Relaxed structures: In0.1875Ga0.8125P/Al0.4375Ga0.5625As0.5625P0.4375 on GaAs(001)

Each layer is strained to the substrate's lattice, and an alloy is one quasirandom cell.

A superlattice of the two layers (Al9As14Ga35In4P34), relaxed in r2SCAN:
96
Lattice="7.9917 0 0 0 7.9917 0 0 0 32.6408" pbc="T T T"
Ga 3.998 3.998 0.654
Ga 7.989 4.036 0.663
Ga 4 7.987 0.693
In 7.99 7.96 0.702
P 2.018 4.006 1.992
P 5.974 4.007 1.995
P 2.111 7.99 2.092
P 5.883 7.989 2.097
Ga 2.046 2.02 3.349
Ga 5.947 2.021 3.35
Ga 2.054 5.979 3.361
Ga 5.939 5.979 3.363
P 0.001 2.003 4.56
P 0.001 5.993 4.563
P 3.996 2.016 4.752
P 3.996 5.98 4.766
In 0 0.002 6.084
Ga 3.996 0.004 6.095
In 0.001 3.997 6.09
Ga 3.996 3.995 6.091
P 2.094 0.002 7.52
P 5.898 0.002 7.52
P 2.109 3.996 7.497
P 5.883 3.996 7.497
Ga 2.055 2.016 8.816
Ga 5.937 2.015 8.817
Ga 2.055 5.979 8.816
Ga 5.937 5.979 8.816
P 0.001 2.094 10.043
P 0.001 5.9 10.045
P 3.995 2 10.206
P 3.995 5.993 10.207
In 0.001 0.003 11.462
Ga 3.995 0.001 11.519
Ga 0 3.995 11.461
Ga 3.995 3.997 11.523
P 1.987 3.995 12.826
P 6.004 3.995 12.823
P 2.082 0.002 12.894
P 5.91 0.003 12.889
Ga 2.014 2.006 14.174
Ga 5.978 2.006 14.169
Ga 2.009 5.987 14.166
Ga 5.982 5.988 14.16
P 3.998 2.007 15.509
P 7.989 1.985 15.469
P 3.999 5.985 15.492
P 7.987 6.008 15.464
Al 7.987 3.998 16.747
Ga 7.989 -0.001 16.809
Ga 4 4.006 16.803
Ga 3.998 7.98 16.823
P 1.99 7.985 18.143
P 6.001 7.985 18.15
As 1.979 4.002 18.163
As 6.01 4.002 18.183
Al 1.99 1.948 19.498
Ga 5.996 1.938 19.52
Ga 1.956 6.045 19.525
Ga 6.035 6.054 19.545
As 0.009 1.975 20.925
As 3.983 1.973 20.916
P 0.01 6.02 20.899
As 3.987 6.017 20.913
Al 0.004 4.054 22.246
Ga 3.995 3.998 22.303
Al 0.043 7.937 22.301
Ga 3.95 7.987 22.356
As 1.979 4.01 23.701
As 6.014 4.009 23.695
P 1.978 7.974 23.692
As 6.011 7.977 23.684
Al 1.948 1.941 25.041
Al 6.044 1.982 25.082
Al 1.996 6.048 25.086
Ga 5.994 6.009 25.121
P 0.011 1.968 26.426
As 3.987 1.963 26.415
P 0.008 6.017 26.424
P 3.988 6.026 26.416
Al 0.012 3.997 27.696
Ga 3.987 4.048 27.72
Ga 3.998 7.936 27.844
Ga 7.991 7.982 27.797
As 1.998 4.004 29.116
As 5.996 4.006 29.094
P 1.981 7.967 29.154
P 6.012 7.97 29.153
Al 2.01 1.961 30.469
Ga 5.982 1.967 30.467
Ga 1.954 6.014 30.522
Ga 6.037 6.01 30.515
As 0.001 2.078 31.842
As 3.995 1.979 31.899
P 7.99 5.918 31.863
As 3.998 6.009 31.898
